Relaxed structures: amorphous SiO2/HfO2 with an oxide layer of 75% In and 25% Y

Each slab has the added oxide between SiO2 below and HfO2 above. Learned potentials melted, quenched and relaxed it. DFT then relaxed only its middle, for up to 12 steps.

A slab (Hf24In6O108Si24Y2), relaxed in r2SCAN:
164
Lattice="10.5 0 0 0 10.5 0 0 0 29" pbc="T T F"
O 6.974 1.133 5.157
O 4.211 0.313 5.338
O 9.504 0.503 5.347
O 8.792 3.213 5.347
O 1.548 0.157 5.381
Si 8.408 1.641 5.746
O 10.424 8.464 5.875
Si 5.689 0.572 6.008
O 9.564 5.928 5.995
Si 0.152 10.073 6.041
Si 2.854 0.858 6.053
O 3.076 2.492 6.128
Si 8.686 4.574 6.292
O 7.142 5.053 6.274
O 6.045 9.573 6.502
Si 9.586 7.378 6.772
O 4.683 4.481 6.891
O 8.088 7.968 6.871
O 5.433 1.809 7.044
Si 4.251 2.934 7.19
Si 5.97 5.375 7.337
O 8.391 1.663 7.38
O 5.741 6.997 7.417
Si 6.633 8.383 7.415
O 2.651 0.529 7.664
O 0.504 2.255 7.719
O 0.215 10.229 7.676
O 9.149 4.119 7.786
Si 9.465 2.589 8.182
Si 1.196 0.878 8.297
O 10.138 7.206 8.306
O 3.826 2.789 8.73
O 6.43 4.784 8.773
O 6.766 9.087 8.857
O 9.343 2.397 9.765
O 1.192 6.138 9.847
Si 10.13 6.547 9.765
O 1.032 0.927 9.927
O 3.943 5.136 9.861
O 9.062 5.345 9.909
Si 7.425 5.288 10.008
Si 3.641 3.528 10.139
O 7.139 6.875 10.203
Si 6.436 8.302 10.25
Si 2.459 5.502 10.533
O 4.858 7.99 10.493
O 2.104 3.888 10.623
Si 10.139 1.364 10.718
O 9.193 0.049 10.826
O 9.83 7.588 10.969
O 7.016 4.383 11.237
O 4.301 2.885 11.521
O 6.989 9.185 11.512
O 2.949 6.453 11.744
Si 4.225 7.438 11.891
Si 8.284 10.027 12.042
O 10.29 2.007 12.178
Si 9.944 7.709 12.586
O 3.852 8.788 12.706
O 5.351 6.732 12.863
O 7.763 0.736 12.954
Si 3.588 2.584 13.02
O 2.018 2.804 12.997
Y 6.07 4.54 13.029
O 0.952 7.765 13.045
O 9.191 9.107 13.021
O 9.02 6.554 13.3
O 3.887 1.133 13.619
Si 0.662 2.144 13.553
In 2.166 9.163 13.88
O 4.191 3.763 13.992
O 0.892 0.584 14.073
In 5.571 8.581 14.16
O 6.903 2.639 14.438
Si 7.313 1.056 14.478
O 0.085 3.163 14.676
O 7.293 5.161 14.745
Si 8.214 6.514 14.721
O 6.06 0.055 14.806
O 7.267 7.783 15
O 3.872 9.178 15.283
Hf 4.127 0.671 15.583
O 8.465 0.764 15.602
O 1.129 8.813 15.652
In 10.248 10.291 15.68
O 9.314 6.254 15.91
O 2.518 1.95 16.032
In 3.371 3.951 16.031
Hf 6.703 3.713 16.205
O 1.766 5.36 16.235
Hf 10.341 4.401 16.281
O 5.32 2.108 16.378
O 5.113 5.005 16.547
O 8.675 3.33 16.719
In 1.634 7.329 17.066
O 10.482 0.765 17.534
O 3.7 0.329 17.717
O 0.624 3.231 17.808
O 10.487 8.317 17.938
Hf 1.903 1.617 18.046
Y 5.43 6.847 18.005
In 8.797 7.068 18.047
O 3.432 7.873 17.964
O 7.086 8.31 17.96
O 7.019 0.55 18.127
O 3.55 3.033 18.126
Hf 8.682 1.679 18.163
O 6.77 2.978 18.16
O 10.106 5.464 18.215
O 7.337 5.568 18.253
Hf 5.243 1.558 18.471
O 1.796 0.077 19.384
Hf 3.496 9.24 19.5
O 8.943 0.179 19.633
Hf 0.32 4.231 19.567
Hf 6.865 4.261 19.644
O 5.126 5.339 19.578
O 1.942 5.376 19.553
Hf 0.103 9.415 19.616
Hf 7.053 9.497 19.559
Hf 3.486 4.236 19.724
O 5.194 0.047 19.803
O 8.843 3.089 19.807
O 1.804 2.747 20.031
O 5.301 8.078 19.99
O 5.279 2.825 20.127
O 8.803 8.078 20.063
O 1.783 8.199 20.137
O 0.053 3.989 21.715
O 3.546 3.989 21.712
O 7.057 3.987 21.714
O 0.052 9.238 21.707
O 3.549 9.237 21.706
O 7.057 9.237 21.708
O 0.05 1.461 21.909
O 3.548 1.46 21.906
O 7.053 1.459 21.904
O 0.049 6.708 21.907
O 3.552 6.709 21.907
O 7.05 6.707 21.903
Hf 1.799 2.576 22.198
Hf 5.3 2.574 22.191
Hf 8.802 2.578 22.196
Hf 1.799 7.823 22.189
Hf 5.301 7.824 22.191
Hf 8.8 7.825 22.189
Hf 0.049 5.238 23.3
Hf 3.549 5.237 23.298
Hf 7.05 5.24 23.297
Hf 0.05 10.485 23.294
Hf 3.549 10.485 23.293
Hf 7.052 10.488 23.293
O 1.799 1.131 23.724
O 5.301 1.133 23.716
O 8.8 1.135 23.723
O 1.802 3.942 23.674
O 5.297 3.942 23.662
O 8.805 3.943 23.673
O 1.799 6.385 23.721
O 5.302 6.385 23.724
O 8.796 6.386 23.721
O 1.802 9.188 23.663
O 5.301 9.192 23.662
O 8.803 9.191 23.665

A slab (Hf24In6O108Si24Y2), relaxed in r2SCAN:
164
Lattice="10.5 0 0 0 10.5 0 0 0 29" pbc="T T F"
O 3.003 5.303 5.282
O 2.218 7.992 5.315
O 0.328 6.162 5.515
O 0.389 10.054 5.552
O 3.007 0.001 5.844
O 3.948 2.685 5.835
Si 1.937 6.441 5.82
O 8.006 0.011 5.973
O 9.13 8.247 6.041
Si 4.059 4.326 6.128
O 5.602 4.932 6.062
Si 1.809 9.397 6.077
O 8.254 5.712 6.279
Si 9.46 9.825 6.336
Si 9.542 6.713 6.393
Si 3.913 1.186 6.554
O 5.473 0.71 6.71
Si 6.841 5.403 7.059
Si 6.946 0.243 7.216
O 2.064 6.485 7.445
O 3.537 4.511 7.608
O 1.465 8.93 7.64
O 9.767 10.467 7.826
O 6.519 6.773 7.882
O 10.076 6.903 7.919
O 3.166 1.264 8
O 7.048 4.171 8.114
O 6.835 9.361 8.086
O 7.665 1.368 8.167
Si 1.074 7.456 8.28
Si 9.141 1.09 8.842
Si 6.793 7.977 8.941
O 10.055 2.446 9.078
Si 3.204 4.323 9.167
O 1.613 4.036 9.392
Si 3.354 1.449 9.608
Si 7.321 4.341 9.694
O 3.964 2.982 9.78
O 1.279 7.249 9.832
O 3.539 5.735 9.9
O 8.084 7.669 9.866
Si 0.808 2.8 10.041
O 8.781 5.042 10.046
O 5.586 8.375 9.959
O 1.836 1.536 10.211
O 4.196 0.228 10.322
O 9.046 0.453 10.351
O 6.51 5.601 10.405
O 7.02 3.003 10.512
Si 2.62 6.855 10.643
Si 7.971 6.304 10.77
O 3.268 8.289 10.928
Si 4.574 9.213 10.877
O 0.287 3.182 11.536
O 0.133 9.299 11.847
Si 9.398 10.348 11.819
O 2.11 6.162 11.97
Si 6.877 2.948 12.144
O 8.214 6.559 12.305
O 5.11 9.22 12.448
O 6.71 1.428 12.506
Si 9.811 2.759 12.724
O 8.366 3.489 12.709
O 8.249 9.572 12.656
O 9.723 1.141 12.85
O 5.774 3.893 12.77
In 9.668 7.828 12.888
O 10.491 5.729 13.31
O 4.5 6.715 13.347
Si 1.611 5.738 13.407
O 2.347 4.289 13.701
Si 5.056 8.121 13.766
In 4.452 4.789 13.885
Y 6.57 10.453 13.893
O 6.624 8.1 14.213
O 10.292 3.1 14.277
O 2.022 6.87 14.496
In 9.355 4.915 14.843
O 4.418 9.085 14.909
O 9.852 7.819 15.025
In 9.456 1.335 15.434
O 5.282 1.369 15.403
In 1.863 3.272 15.541
O 7.749 2.565 15.639
O 8.055 10.267 15.717
O 3.945 4.327 15.815
In 7.898 7.972 15.795
O 0.954 1.344 15.996
O 0.702 5.049 16.017
O 7.955 5.777 16.017
Hf 1.022 7.317 16.101
Si 6.336 2.165 16.311
O 1.972 8.945 16.838
Y 4.256 9.988 16.828
O 6.024 3.494 17.298
O 6.558 8.722 17.321
O 6.327 1.073 17.619
O 2.509 6.311 17.649
O 10.159 6.688 17.616
O 9.486 1.188 17.708
O 2.338 3.624 17.657
Hf 4.168 4.906 17.713
O 5.869 6.075 17.737
O 9.654 9.182 17.669
O 2.747 0.845 17.81
O 9.479 4.006 17.813
Hf 0.883 10.482 17.795
Hf 7.631 4.922 17.902
Hf 7.929 10.211 18.027
Hf 0.763 4.943 18.167
O 4.314 8.705 18.729
Hf 6.062 7.603 19.1
Hf 2.616 2.255 19.247
O 4.324 3.559 19.223
Hf 2.667 7.638 19.242
Hf 9.74 7.802 19.242
Hf 5.963 2.283 19.304
Hf 9.492 2.486 19.28
O 1.029 8.859 19.331
O 7.63 3.503 19.406
O 7.898 6.248 19.427
O 7.845 8.772 19.482
O 0.814 1.007 19.605
O 0.775 3.49 19.59
O 7.826 0.982 19.713
O 0.866 6.282 19.75
O 4.282 6.311 19.696
O 4.379 1.082 19.783
O 2.59 7.412 21.343
O 6.093 7.415 21.342
O 9.596 7.412 21.34
O 2.589 2.164 21.359
O 6.086 2.165 21.356
O 9.587 2.166 21.356
O 2.593 4.882 21.542
O 6.091 4.885 21.535
O 9.591 4.884 21.54
O 2.591 10.137 21.547
O 9.592 10.138 21.544
O 6.09 10.139 21.551
Hf 0.841 0.753 21.838
Hf 4.34 0.754 21.843
Hf 7.842 0.754 21.84
Hf 0.843 5.999 21.823
Hf 4.341 6.001 21.821
Hf 7.842 6.003 21.821
Hf 2.592 3.417 22.941
Hf 6.09 3.421 22.936
Hf 9.589 3.418 22.938
Hf 2.591 8.661 22.931
Hf 6.092 8.663 22.932
Hf 9.593 8.661 22.928
O 0.837 2.119 23.313
O 4.342 2.122 23.316
O 7.839 2.124 23.312
O 0.841 7.364 23.299
O 4.345 7.369 23.294
O 7.844 7.37 23.294
O 0.841 4.562 23.356
O 4.343 4.566 23.357
O 7.838 4.568 23.355
O 0.841 9.806 23.36
O 4.338 9.809 23.366
O 7.844 9.81 23.361

A slab (Hf24In6O108Si24Y2), relaxed in r2SCAN:
164
Lattice="10.5 0 0 0 10.5 0 0 0 29" pbc="T T F"
O 2.867 2.865 5.335
O 5.545 3.432 5.301
O 0.218 3.483 5.297
O 0.972 0.906 5.433
O 7.656 1.917 5.37
O 0.403 8.743 5.49
O 8.999 10.304 5.49
O 10.279 6.094 5.607
O 8.203 4.44 5.706
Si 1.363 2.436 5.824
Si 7.058 3.302 5.918
O 2.228 7.192 6.02
Si 0.024 10.211 6.011
Si 9.795 4.607 6.057
Si 7.805 0.562 6.235
Si 4.264 2.882 6.181
Si 0.621 7.326 6.23
O 6.435 10.212 6.231
O 4.045 9.175 6.48
O 4.459 1.349 6.71
Si 3.308 7.849 7.029
Si 5.028 10.358 7.013
O 4.31 6.599 7.318
O 1.403 2.57 7.445
O 4.238 3.925 7.438
O 6.815 3.069 7.489
O 0.079 10.281 7.649
O 10.083 4.404 7.669
O 8.265 0.832 7.78
O 0.199 7.421 7.815
O 2.075 5.135 7.85
Si 3.682 5.298 8.072
Si 1.043 3.939 8.245
O 2.537 8.238 8.417
O 5.268 10.115 8.592
Si 9.358 0.05 8.701
Si 6.595 3.432 9.014
Si 1.171 7.725 9.148
O 8.854 9.088 9.141
O 6.306 4.99 9.395
O 5.414 2.562 9.701
O 7.98 3.022 9.739
O 3.601 5.204 9.732
O 9.956 1.036 9.824
O 1.157 3.901 9.827
O 1.357 6.462 10.193
O 7.423 7.125 10.191
Si 5.433 9.834 10.179
O 0.767 8.851 10.284
Si 8.037 8.579 10.44
Si 2.135 5.064 10.486
O 4.804 8.418 10.605
O 6.997 9.795 10.606
Si 6.72 5.792 10.768
O 4.838 0.505 11.124
Si 5.295 2.043 11.233
Si 10.469 1.47 11.297
Si 8.028 3.22 11.336
O 1.508 1.958 11.431
O 7.756 4.809 11.604
O 9.051 8.429 11.686
Si 0.06 9.014 11.749
O 9.439 2.624 11.829
O 5.497 6.202 11.752
O 6.739 2.395 11.969
O 4.101 2.745 12.042
O 2.224 4.459 12.015
O 10.405 0.088 12.15
Si 4.987 7.749 12.122
Si 2.511 2.849 12.363
O 3.511 7.885 12.764
O 0.705 8.331 13.068
O 6.074 8.421 13.077
O 2.356 2.187 13.839
Hf 2.485 8.848 14.159
O 5.983 0.833 14.334
O 9.666 2.238 14.423
In 7.713 1.782 14.649
In 9.885 9.015 14.901
O 1.06 10.242 14.946
In 4.227 1.643 14.987
O 3.801 10.046 15.047
Y 6.055 9.144 15.116
Hf 0.822 1.871 15.32
O 4.279 3.667 15.279
O 8.29 10.247 15.321
O 7.465 3.766 15.388
O 2.358 7.365 15.387
In 5.825 5.063 15.458
O 5.152 7.005 15.492
O 9.439 7.092 15.489
Y 0.799 5.785 15.575
O 1.321 3.778 15.8
O 2.178 1.589 16.955
O 4.794 1.632 17.131
O 10.074 1.622 17.083
O 7.51 1.778 17.124
Hf 3.7 7.132 17.065
In 3.312 3.533 17.231
O 9.846 5.212 17.246
O 7.31 5.519 17.158
O 7.441 8.71 17.164
O 4.861 8.919 17.172
O 9.992 8.954 17.249
Hf 8.384 3.66 17.29
O 4.604 5.254 17.33
Hf 8.587 0.063 17.498
O 1.983 5.901 17.529
Hf 8.675 7.098 17.516
In 3.4 10.441 17.628
O 2.369 8.527 17.843
Hf 0.806 1.802 18.725
Hf 5.977 1.808 18.738
O 1.918 3.514 18.813
O 7.155 3.615 18.831
Hf 0.661 5.102 18.821
Hf 5.969 5.345 18.837
Hf 6.079 8.787 18.811
Hf 0.733 8.98 18.831
O 7.176 0.048 18.94
O 1.862 0.164 19.138
O 4.641 7.088 19.137
O 7.265 7.064 19.102
O 10.126 7.061 19.131
O 9.84 0.1 19.217
O 4.695 3.507 19.249
O 9.862 3.469 19.166
O 4.711 0.051 19.3
O 0.546 1.804 20.894
O 5.795 1.803 20.892
O 0.547 5.304 20.895
O 5.797 5.305 20.895
O 0.547 8.803 20.894
O 5.797 8.803 20.895
O 3.268 1.802 21.089
O 8.519 1.801 21.088
O 3.268 5.3 21.09
O 8.519 5.3 21.09
O 3.269 8.799 21.09
O 8.518 8.8 21.09
Hf 4.382 0.051 21.377
Hf 9.632 0.051 21.377
Hf 9.634 3.55 21.378
Hf 4.382 3.55 21.378
Hf 4.383 7.05 21.379
Hf 9.633 7.051 21.378
Hf 1.796 1.799 22.478
Hf 7.046 1.799 22.478
Hf 1.796 5.299 22.48
Hf 7.047 5.299 22.48
Hf 1.797 8.797 22.48
Hf 7.046 8.799 22.478
O 5.751 3.553 22.85
O 2.942 0.049 22.9
O 8.192 0.049 22.901
O 0.501 0.053 22.851
O 5.75 0.054 22.851
O 2.942 3.549 22.904
O 8.192 3.549 22.902
O 0.5 3.553 22.852
O 2.941 7.047 22.902
O 8.191 7.048 22.902
O 0.5 7.054 22.854
O 5.75 7.053 22.853

A slab (Hf24In6O108Si24Y2), relaxed in r2SCAN:
164
Lattice="10.5 0 0 0 10.5 0 0 0 29" pbc="T T F"
O 1.528 5.65 5.222
O 10.086 7.745 5.321
O 2.357 2.89 5.423
O 7.409 8.107 5.41
O 4.692 8.739 5.363
O 2.846 0.21 5.471
O 0.362 1.265 5.497
O 3.949 4.829 5.847
O 2.122 8.178 5.842
Si 0.961 7.053 5.903
O 8.904 10.155 5.891
Si 1.901 1.433 5.985
Si 2.369 4.428 5.977
Si 8.849 8.543 6.042
O 8.444 2.309 6.122
O 6.804 4.389 6.135
Si 3.306 9.261 6.069
Si 5.981 8.136 6.173
Si 9.491 1.085 6.343
Si 5.364 5.053 6.617
O 5.612 6.641 6.656
Si 8.04 3.655 6.946
O 9.398 4.539 7.198
O 1.598 4.3 7.432
O 0.579 6.617 7.42
O 6.166 9.104 7.481
O 1.927 1.31 7.618
O 8.875 8.168 7.616
O 3.611 9.394 7.669
O 9.86 1.13 7.93
Si 0.256 5.11 7.936
O 5.057 4.369 8.047
O 7.438 3.297 8.423
Si 4.966 9.235 8.56
Si 0.757 1.27 8.734
O 0.391 9.769 8.974
Si 6.321 4.244 9.135
Si 9.505 8.855 9.064
O 4.955 0.093 9.436
O 0.147 4.934 9.512
O 7.132 5.612 9.524
O 4.953 7.972 9.582
O 9.282 7.384 9.834
O 1.049 2.202 9.972
O 8.547 9.703 10.126
O 5.71 3.589 10.466
Si 8.087 6.525 10.522
Si 4.289 0.046 10.895
O 2.682 10.417 10.932
O 3.139 3.376 11.102
Si 0.114 5.384 11.081
Si 5.381 7.836 11.15
O 1.146 6.571 11.346
O 6.944 7.416 11.308
Si 1.621 2.851 11.377
O 10.456 0.285 11.512
O 9.022 5.571 11.48
O 4.838 1.391 11.636
Si 4.666 3.061 11.555
O 5.03 9.363 11.738
Si 8.954 10.104 11.683
O 0.64 4.02 11.876
O 4.435 6.807 11.961
Si 1.457 0.126 12.053
O 7.825 0.698 12.111
O 1.75 1.696 12.532
In 2.244 7.319 12.841
O 9.206 8.954 12.799
O 5.093 3.424 13.047
O 1.615 9.437 13.128
Hf 6.245 0.791 13.316
In 5.135 6.289 13.924
O 6.612 9.524 13.886
O 4.288 1.003 14.447
O 0.795 6.737 14.382
O 3.595 7.776 14.398
O 3.551 5.185 14.488
In 10.307 8.591 14.531
O 7.142 1.763 14.739
O 6.833 6.983 14.679
In 3.824 3.098 14.778
Si 6.908 8.54 15.141
In 3.555 9.731 15.3
In 10.425 3.84 15.593
O 1.896 3.662 15.697
O 8.415 3.815 15.709
O 8.446 8.826 15.744
Si 7.035 2.901 15.827
O 5.605 3.703 15.83
Y 2.396 6.455 15.893
O 1.619 8.999 15.862
O 5.518 8.944 15.99
O 7.006 2.421 17.408
O 0.086 2.549 17.5
O 0.234 5.114 17.455
O 3.534 2.533 17.604
O 3.45 5.09 17.631
O 3.406 7.722 17.566
O 10.497 7.76 17.612
O 3.528 10.265 17.58
O 10.43 10.283 17.748
O 6.993 7.756 17.755
O 7 10.238 17.823
O 6.88 4.999 17.892
Hf 1.83 3.66 18.012
Hf 5.202 3.801 18.021
Hf 1.632 9.025 17.967
Hf 5.299 8.95 18.039
Hf 8.726 8.96 17.975
Y 8.75 3.811 18.072
Hf 3.528 1.109 19.171
Hf 7.029 1.098 19.248
Hf 10.478 1.144 19.207
Hf 0.014 6.424 19.202
Hf 3.466 6.412 19.249
Hf 7.007 6.429 19.269
O 1.763 2.246 19.436
O 5.318 2.283 19.372
O 8.734 2.209 19.461
O 1.726 7.546 19.458
O 5.189 7.512 19.483
O 8.79 7.555 19.458
O 1.727 4.978 19.638
O 1.791 10.27 19.628
O 5.092 4.986 19.697
O 8.834 5.114 19.724
O 8.752 10.22 19.694
O 5.189 10.264 19.676
O 3.487 0.912 21.356
O 6.989 0.915 21.355
O 10.486 0.914 21.354
O 3.488 6.162 21.351
O 6.987 6.165 21.353
O 10.489 6.162 21.354
O 6.989 3.637 21.549
O 3.49 3.636 21.551
O 10.492 3.636 21.55
O 3.49 8.886 21.552
O 6.99 8.888 21.55
O 10.494 8.887 21.552
Hf 1.74 4.75 21.838
Hf 5.24 4.751 21.837
Hf 8.74 4.751 21.836
Hf 1.742 10.001 21.841
Hf 5.24 10.001 21.84
Hf 8.742 10.001 21.838
Hf 3.49 2.166 22.94
Hf 6.99 2.166 22.939
Hf 10.49 2.164 22.939
Hf 3.49 7.413 22.938
Hf 6.989 7.415 22.938
Hf 10.491 7.414 22.938
O 1.738 0.873 23.311
O 5.24 0.872 23.311
O 8.74 0.869 23.311
O 1.742 6.122 23.308
O 5.238 6.121 23.308
O 8.739 6.119 23.308
O 1.74 3.314 23.368
O 5.241 3.313 23.365
O 8.74 3.31 23.361
O 1.741 8.563 23.37
O 5.24 8.562 23.366
O 8.741 8.559 23.361

A slab (Hf24In6O108Si24Y2), relaxed in r2SCAN:
164
Lattice="10.5 0 0 0 10.5 0 0 0 29" pbc="T T F"
O 2.196 9.582 5.145
O 3.457 1.497 5.284
O 4.907 9.695 5.303
O 2.229 6.995 5.43
O 3.56 4.339 5.527
O 10.252 8.343 5.66
Si 3.481 10.419 5.715
Si 1.383 8.343 5.864
O 7.583 8.795 5.915
Si 3.714 2.834 6.214
Si 2.72 5.62 6.194
O 10.402 2.577 6.425
Si 6.082 9.27 6.38
O 9.355 0.16 6.5
O 1.267 4.969 6.514
Si 9.071 9.065 6.571
O 5.261 2.635 6.734
O 6.335 0.138 7.195
Si 0.986 3.529 7.188
O 5.471 8.047 7.244
Si 9.438 1.567 7.281
O 2.467 2.821 7.311
O 7.912 2.169 7.433
O 3.667 6.087 7.44
O 3.37 10.364 7.355
O 1.453 8.596 7.47
Si 6.341 1.71 7.55
O 9.073 8.654 8.159
Si 4.519 7.212 8.252
Si 2.511 9.425 8.373
O 0.241 3.894 8.562
O 10.253 1.353 8.675
O 9.43 6.233 8.9
O 3.45 8.221 8.963
O 5.833 1.91 9.051
O 5.226 6.382 9.45
Si 8.932 7.661 9.367
O 1.723 10.25 9.51
Si 10.207 4.967 9.67
O 7.388 7.65 9.782
Si 0.59 0.852 9.951
Si 5.564 1.565 10.579
O 0.993 5.335 10.626
Si 6.306 6.779 10.579
O 9.79 8.221 10.584
O 1.403 2.058 10.673
O 9.096 4.393 10.708
O 5.874 10.471 10.754
O 10.018 0.269 11.022
O 4.032 1.904 10.977
O 6.553 2.493 11.443
O 6.897 5.538 11.392
O 5.675 7.863 11.639
Si 2.638 2.223 11.725
Si 9.479 9.37 11.665
Si 6.25 9.421 11.926
Si 8.366 5.087 12.011
O 7.891 9.444 12.092
O 2.655 3.835 12.232
Si 1.401 4.973 12.17
O 9.074 6.355 12.667
O 0.002 9.033 12.867
O 2.493 1.25 12.999
Si 6.562 2.972 12.996
O 0.25 4.171 12.962
O 1.851 6.299 13.009
O 7.994 3.869 13.129
O 5.309 9.68 13.188
O 5.321 3.874 13.393
Y 4.009 7.736 13.802
In 0.891 0.167 13.886
O 6.525 1.588 13.854
O 9.757 1.478 14.04
In 0.015 7.144 14.04
In 3.631 4.026 14.502
Hf 9.902 3.445 14.618
O 2.754 9.303 14.579
Y 4.531 0.499 14.78
O 4.033 5.945 15.087
In 7.909 0.823 15.166
O 9.767 5.558 15.342
O 10.456 8.961 15.348
O 3.486 2.305 15.545
O 5.174 8.606 15.504
O 7.9 9.02 15.529
O 1.142 3.606 15.741
O 1.364 0.57 15.851
O 8.513 2.73 15.947
O 1.509 7.067 15.904
Si 6.575 8.335 16.256
O 5.922 0.959 16.418
O 6.576 6.664 16.354
Hf 1.907 9.112 16.504
Si 9.423 9.171 16.614
Hf 0.99 5.422 16.812
O 9.018 0.265 16.891
In 8.328 5.815 17.03
Hf 2.01 1.933 17.091
In 4.42 6.459 17.109
O 9.118 7.729 17.392
O 9.703 4.327 17.569
O 2.793 5.046 17.649
O 3.342 8.135 17.724
O 6.561 8.852 17.762
O 0.285 9.273 17.793
O 2.713 0.094 17.861
Hf 8.806 2.192 17.895
O 6.952 3.434 17.953
Hf 5.59 1.806 18.183
O 3.659 2.603 18.193
O 0.315 2.29 18.256
O 0.562 6.104 18.781
O 7.424 0.988 18.884
O 5.13 5.531 18.892
Hf 10.31 7.952 19.238
O 4.997 0.303 19.345
O 8.383 5.809 19.258
Hf 3.544 4.194 19.409
Hf 3.466 9.377 19.391
Hf 10.352 4.288 19.533
Hf 6.788 9.641 19.532
Hf 6.852 4.627 19.584
O 8.663 3.229 19.946
O 5.252 3.215 20.045
O 1.688 3.631 20.027
O 5.141 8.413 20.039
O 1.652 8.494 19.996
O 8.578 8.622 19.996
O 3.386 9.749 21.644
O 6.888 9.749 21.646
O 10.389 9.75 21.644
O 3.388 4.5 21.663
O 6.891 4.502 21.662
O 10.389 4.502 21.662
O 3.39 7.224 21.847
O 6.89 7.223 21.846
O 10.389 7.223 21.845
O 3.393 1.976 21.852
O 6.892 1.978 21.854
O 10.391 1.979 21.853
Hf 1.642 3.093 22.148
Hf 5.141 3.092 22.149
Hf 8.641 3.094 22.148
Hf 1.64 8.341 22.129
Hf 5.141 8.341 22.128
Hf 8.641 8.339 22.129
Hf 3.391 0.502 23.232
Hf 6.892 0.504 23.233
Hf 10.391 0.504 23.232
Hf 3.39 5.761 23.242
Hf 6.89 5.76 23.243
Hf 10.39 5.76 23.241
O 1.638 4.468 23.617
O 5.14 4.469 23.617
O 8.639 4.468 23.618
O 1.641 9.715 23.597
O 5.139 9.715 23.595
O 8.643 9.713 23.596
O 1.642 1.654 23.668
O 5.143 1.653 23.671
O 8.641 1.652 23.67
O 1.639 6.91 23.662
O 5.14 6.91 23.664
O 8.64 6.909 23.664

A slab (Hf24In6O108Si24Y2), relaxed in r2SCAN:
164
Lattice="10.5 0 0 0 10.5 0 0 0 29" pbc="T T F"
O 2.8 1.732 5.178
O 3.78 4.45 5.271
O 2.109 9.531 5.411
O 5.702 6.305 5.526
O 2.849 6.98 5.603
Si 4.111 5.93 5.922
Si 3.501 2.99 5.96
O 8.087 7.658 5.997
Si 2.239 0.499 6.109
O 0.204 7.961 6.309
Si 1.842 8.138 6.252
O 8.111 5.045 6.399
Si 7.133 6.383 6.399
O 0.777 1.049 6.536
O 4.866 2.257 6.451
O 9.102 10.183 6.514
O 8.94 2.442 6.824
Si 9.228 8.556 6.766
Si 9.775 1.052 7.123
O 2.535 3.349 7.225
O 3.264 0.193 7.39
Si 8.142 3.76 7.424
O 4.159 5.885 7.546
O 6.579 3.515 7.702
O 2.259 8.384 7.821
Si 5.511 2.351 7.925
O 6.653 6.576 7.941
O 4.837 8.443 7.955
Si 3.508 9.333 8.284
Si 5.133 6.892 8.389
O 8.918 8.432 8.357
O 6.283 1.079 8.571
O 9.939 0.973 8.743
Si 2.794 3.078 8.794
O 8.663 4.085 8.935
O 4.367 2.756 8.994
Si 9.27 9.805 9.297
O 2.031 1.84 9.478
O 2.643 4.484 9.611
O 3.366 10.019 9.77
O 4.679 6.486 9.876
O 7.874 10.162 9.961
Si 6.902 0.916 10.061
O 10.127 9.046 10.422
O 7.737 2.201 10.523
Si 8.231 3.732 10.459
Si 3.569 5.46 10.526
Si 2.571 0.736 10.564
O 6.954 4.634 10.866
O 5.754 0.587 11.123
O 2.515 6.444 11.231
O 1.319 0.097 11.315
O 9.384 3.957 11.563
O 4.419 4.591 11.6
O 3.153 1.631 11.847
Si 0.254 9.508 11.822
Si 5.952 4.731 12.123
O 6.615 8.803 12.148
O 4.083 9.451 12.326
Si 5.571 10.036 12.346
O 1.169 8.275 12.466
Si 1.681 6.701 12.56
O 0.972 2.978 12.745
O 0.508 5.629 12.734
Si 10.344 4.149 12.849
O 6.142 6.199 12.803
O 9.807 10.081 12.953
Si 6.984 7.581 13.131
Si 2.235 2.065 13.159
O 8.556 7.276 13.211
O 6.253 3.768 13.383
O 5.909 0.334 13.736
In 2.745 9.422 13.778
O 2.619 6.729 13.871
O 1.753 0.701 13.957
O 3.188 2.9 14.177
O 9.658 4.054 14.319
In 5.247 2.234 14.43
O 6.361 7.8 14.62
In 10.237 0.2 14.871
In 9.309 7.814 15.049
Y 6.237 5.522 15.286
O 0.847 8.499 15.323
O 3.797 8.83 15.457
O 8.488 9.71 15.483
O 5.126 3.747 15.85
Hf 2.603 7.327 15.782
Y 6.192 9.651 15.76
O 0.31 1.901 15.927
O 4.861 0.934 16.046
O 8.193 6.356 16.05
In 3.117 4.01 16.118
Hf 9.749 3.584 16.266
O 4.248 6.15 16.294
O 1.577 5.452 16.544
O 8.094 2.672 16.578
O 2.79 2.552 17.573
O 6.275 8.012 17.698
O 9.649 5.162 17.796
O 6.394 5.423 17.818
O 9.698 0.128 17.924
O 6.514 0.196 17.866
In 1.128 1.226 17.908
Hf 4.362 1.274 17.913
O 9.843 7.766 17.853
O 2.744 10.355 17.868
O 2.719 7.465 17.954
Hf 8.038 6.729 18.069
Hf 8.146 1.429 18.23
Hf 4.725 6.729 18.241
O 10.217 2.703 18.311
Hf 0.87 6.516 18.295
O 5.457 2.696 18.687
O 7.97 2.949 19.549
Hf 6.28 4.205 19.479
O 8.015 8.212 19.549
Hf 2.742 9.212 19.501
Hf 9.808 9.289 19.45
Hf 6.313 9.396 19.45
Hf 9.657 4.128 19.564
O 4.574 8.224 19.609
O 1.01 8.113 19.686
O 4.542 0.222 19.806
O 4.692 5.492 19.814
O 1.042 0.184 19.895
O 0.831 5.354 19.859
O 8.074 5.51 19.86
O 8.044 0.214 19.954
O 2.783 4.293 21.575
O 6.282 4.292 21.577
O 9.782 4.293 21.579
O 2.783 9.541 21.576
O 6.282 9.542 21.577
O 9.781 9.543 21.575
O 2.783 1.568 21.772
O 6.283 1.569 21.773
O 9.782 1.57 21.773
O 2.783 6.819 21.774
O 6.284 6.819 21.773
O 9.784 6.821 21.77
Hf 1.031 0.457 22.058
Hf 4.533 0.456 22.06
Hf 8.031 0.458 22.06
Hf 1.032 5.707 22.061
Hf 4.532 5.707 22.061
Hf 8.033 5.706 22.061
Hf 2.783 3.042 23.159
Hf 6.282 3.044 23.161
Hf 9.783 3.042 23.161
Hf 2.783 8.293 23.16
Hf 6.284 8.291 23.16
Hf 9.783 8.292 23.159
O 1.036 4.337 23.533
O 4.529 4.337 23.534
O 8.029 4.338 23.535
O 1.031 9.587 23.531
O 4.532 9.587 23.534
O 8.031 9.587 23.533
O 1.032 1.896 23.584
O 4.532 1.896 23.585
O 8.033 1.898 23.586
O 1.031 7.146 23.585
O 4.533 7.146 23.585
O 8.035 7.146 23.586
